Relaxed surfaces of BiAsO4 (P21/m)

Miller indices refer to the conventional cell with roughly a = 5.0 Å, b = 7.2 Å, c = 4.9 Å, beta = 95.0°. A slab's termination, or an adsorbate's site, needn't be the most stable one. Unless it was free, the lattice is the bulk crystal's, which may come from another functional.

A (101) slab (8 As, 8 Bi and 32 O atoms), relaxed in r2SCAN:
48
Lattice="7.2475 0 0 0 7.4694 0 0 0 28.1663" pbc="T T F"
O 1.812 5.826 7.574
O 1.812 1.221 7.655
Bi 1.812 3.247 8.505
As 1.812 7.202 8.459
O 4.071 3.259 8.752
O 6.8 3.259 8.752
O 0.532 7.256 9.634
O 3.092 7.256 9.634
As 5.436 3.069 9.692
Bi 5.436 6.941 10.078
O 5.436 1.574 10.565
O 1.812 2.439 10.581
O 1.812 5.058 10.947
O 5.436 4.186 10.992
Bi 1.812 7.145 11.562
As 1.812 3.607 11.817
O 4.184 6.816 11.979
O 6.687 6.816 11.979
O 0.513 3.391 12.866
O 3.111 3.391 12.866
Bi 5.436 3.13 13.048
As 5.436 6.639 13.135
O 1.812 6 13.838
O 5.436 5.132 13.888
O 5.436 0.317 14.328
O 1.812 1.185 14.278
As 1.812 7.147 15.031
Bi 1.812 3.187 15.119
O 4.137 2.926 15.301
O 6.735 2.926 15.301
O 0.56 6.971 16.187
O 3.064 6.971 16.187
As 5.436 2.71 16.349
Bi 5.436 6.641 16.604
O 5.436 1.259 17.219
O 1.812 2.131 17.174
O 5.436 3.878 17.585
O 1.812 4.743 17.601
Bi 1.812 6.845 18.088
As 1.812 3.248 18.474
O 4.155 6.531 18.533
O 6.716 6.531 18.533
O 0.447 3.058 19.414
O 3.177 3.058 19.414
Bi 5.436 3.07 19.661
As 5.436 6.585 19.707
O 5.436 5.096 20.512
O 5.436 0.491 20.593

A (100) slab (6 As, 6 Bi and 24 O atoms), relaxed in r2SCAN:
36
Lattice="4.8368 0 0 0 7.2475 0 0 0 28.3448" pbc="T T F"
Bi 0.739 5.436 7.323
O 0.807 0.434 7.407
O 0.807 3.189 7.407
O 3.512 5.436 7.979
As 1.226 1.812 8.271
O 2.893 1.812 8.603
O 1.287 5.436 9.381
As 2.982 5.436 9.609
O 0.621 1.812 9.884
O 3.482 4.134 10.521
O 3.482 6.737 10.521
Bi 3.493 1.812 10.711
Bi 0.058 5.436 12.409
O 0.106 0.502 12.617
O 0.106 3.122 12.617
O 2.894 5.436 13.194
As 0.609 1.812 13.538
O 2.286 1.812 13.782
O 0.649 5.436 14.562
As 2.325 5.436 14.807
O 0.04 1.812 15.15
O 2.828 4.126 15.728
O 2.828 6.745 15.728
Bi 2.877 1.812 15.936
Bi 4.278 5.436 17.633
O 4.289 0.51 17.824
O 4.289 3.113 17.824
O 2.313 5.436 18.461
As 4.789 1.812 18.736
O 1.647 1.812 18.964
O 0.042 5.436 19.742
As 1.708 5.436 20.074
O 4.259 1.812 20.366
O 2.127 4.058 20.938
O 2.127 6.813 20.938
Bi 2.196 1.812 21.022

A (30-1) slab (14 As, 14 Bi and 56 O atoms), relaxed in r2SCAN:
84
Lattice="7.2475 0 0 0 14.7787 0 0 0 27.3284" pbc="T T F"
O 5.436 12.502 7.353
Bi 5.436 10.205 7.56
O 0.444 10.266 7.662
O 3.18 10.266 7.662
O 1.812 12.681 8.099
As 1.812 10.979 8.274
O 5.436 8.342 8.934
As 5.436 12.787 9.004
Bi 5.436 5.583 9.212
O 0.437 5.745 9.226
O 3.187 5.745 9.226
O 5.436 11.154 9.549
O 4.13 13.658 9.65
O 6.741 13.658 9.65
O 1.812 8.127 9.652
As 1.812 6.437 9.88
O 1.812 11.019 10.046
Bi 1.812 13.484 10.117
O 5.436 3.859 10.519
As 5.436 8.389 10.62
Bi 5.436 0.844 10.771
O 0.52 0.984 10.916
O 3.104 0.984 10.916
O 5.436 6.727 11.015
O 1.812 3.49 11.243
O 4.145 9.171 11.366
O 6.726 9.171 11.366
Bi 1.812 9.311 11.483
As 1.812 1.842 11.581
O 1.812 6.404 11.61
As 5.436 3.833 12.23
O 5.436 14.047 12.225
Bi 5.436 11.033 12.524
O 5.436 2.172 12.571
O 0.506 11.271 12.712
O 3.118 11.271 12.712
O 4.132 4.619 12.94
O 6.739 4.619 12.94
Bi 1.812 4.826 13.05
O 1.812 13.696 12.951
O 1.812 1.867 13.292
As 1.812 12.068 13.405
As 5.436 14.102 13.923
O 5.436 9.524 14.037
Bi 5.436 6.566 14.279
O 0.508 6.773 14.389
O 3.115 6.773 14.389
O 5.436 12.474 14.377
O 4.13 0.121 14.616
O 6.741 0.121 14.616
Bi 1.812 0.359 14.805
O 1.812 9.22 14.758
As 1.812 7.558 15.098
O 1.812 12.123 15.103
O 5.436 4.987 15.718
As 5.436 9.55 15.748
Bi 5.436 2.08 15.845
O 0.522 2.221 15.962
O 3.102 2.221 15.962
O 5.436 7.902 16.085
O 1.812 4.664 16.313
O 4.144 10.408 16.412
O 6.728 10.408 16.412
Bi 1.812 10.548 16.557
As 1.812 3.002 16.708
O 1.812 7.532 16.81
Bi 5.436 12.686 17.211
O 5.436 0.373 17.283
As 5.436 4.955 17.449
O 5.436 3.265 17.677
O 0.507 12.512 17.679
O 3.117 12.512 17.679
O 1.812 0.238 17.779
O 4.061 5.647 18.103
O 6.811 5.647 18.103
Bi 1.812 5.809 18.117
As 1.812 13.383 18.324
O 1.812 3.05 18.395
As 5.436 0.413 19.054
O 5.436 13.489 19.229
O 4.067 1.126 19.666
O 6.804 1.126 19.666
Bi 1.812 1.187 19.768
O 1.812 13.668 19.975

A (10-2) slab (10 As, 10 Bi and 40 O atoms), relaxed in r2SCAN:
60
Lattice="7.2475 0 0 0 10.7787 0 0 0 27.6947" pbc="T T F"
O 1.812 7.211 6.996
As 1.812 6.811 8.551
O 5.436 0.831 9
Bi 5.436 5.199 8.964
O 0.554 5.696 9.07
O 3.07 5.696 9.07
O 1.812 1.64 9.483
O 4.187 3.412 9.514
O 6.684 3.412 9.514
O 1.812 8.132 9.633
As 5.436 2.251 9.833
Bi 1.812 4.083 10.092
As 1.812 0.768 10.883
O 5.436 5.543 11.042
Bi 5.436 10.226 11.08
O 0.54 10.437 11.156
O 3.084 10.437 11.156
O 5.436 1.753 11.459
O 4.133 7.955 11.656
O 6.738 7.955 11.656
Bi 1.812 8.416 11.717
O 1.812 5.82 11.761
As 5.436 6.96 12.031
O 1.812 2.01 12.072
O 5.436 10.179 13.323
As 1.812 5.237 13.357
Bi 5.436 3.887 13.48
O 0.519 4.168 13.55
O 3.105 4.168 13.55
O 5.436 6.278 13.565
O 4.142 1.807 14.144
O 6.729 1.807 14.144
O 1.812 10.475 14.129
Bi 1.812 2.088 14.215
As 5.436 0.738 14.338
O 1.812 6.575 14.372
O 5.436 3.964 15.623
As 1.812 9.793 15.664
O 5.436 0.155 15.934
Bi 5.436 8.337 15.978
O 0.51 8.799 16.038
O 3.114 8.799 16.038
O 1.812 4.222 16.236
O 4.164 6.316 16.538
O 6.707 6.316 16.538
Bi 1.812 6.528 16.615
O 1.812 0.432 16.653
As 5.436 5.207 16.812
Bi 5.436 1.892 17.603
As 1.812 3.723 17.862
O 5.436 8.621 18.062
O 0.563 2.563 18.181
O 3.061 2.563 18.181
O 5.436 4.335 18.211
O 4.177 0.279 18.624
O 6.694 0.279 18.624
Bi 1.812 0.775 18.731
O 1.812 5.144 18.695
As 5.436 9.943 19.144
O 5.436 9.542 20.698

A (10-1) slab (6 As, 6 Bi and 24 O atoms), relaxed in r2SCAN with the first 12 atoms held:
36
Lattice="6.5972 0 0 0 7.2475 0 0 0 25.3765" pbc="T T F"
O 6.276 5.436 10.958
O 6.164 1.812 11.795
As 5.389 5.436 12.409
O 4.311 4.145 12.567
Bi 2.134 5.436 12.618
O 4.311 6.726 12.567
O 1.851 0.521 12.81
Bi 4.029 1.812 12.758
O 1.851 3.102 12.81
As 0.773 1.812 12.968
O 6.595 5.436 13.581
O 6.484 1.812 14.418
O 3.461 5.436 7.507
O 3 1.812 8.053
As 2.376 5.436 8.774
O 1.323 4.1 8.897
Bi 5.428 5.436 8.88
O 1.323 6.771 8.897
O 5.348 0.513 9.028
O 5.348 3.111 9.028
As 4.304 1.812 9.132
Bi 1.225 1.812 9.339
O 3.482 5.436 10.099
O 3.339 1.812 10.598
O 2.823 5.436 14.778
O 2.68 1.812 15.278
Bi 4.937 5.436 16.038
As 1.859 5.436 16.245
O 0.814 4.136 16.349
O 0.814 6.735 16.349
O 4.839 0.476 16.479
Bi 0.735 1.812 16.496
O 4.839 3.147 16.479
As 3.786 1.812 16.603
O 3.162 5.436 17.324
O 2.701 1.812 17.87
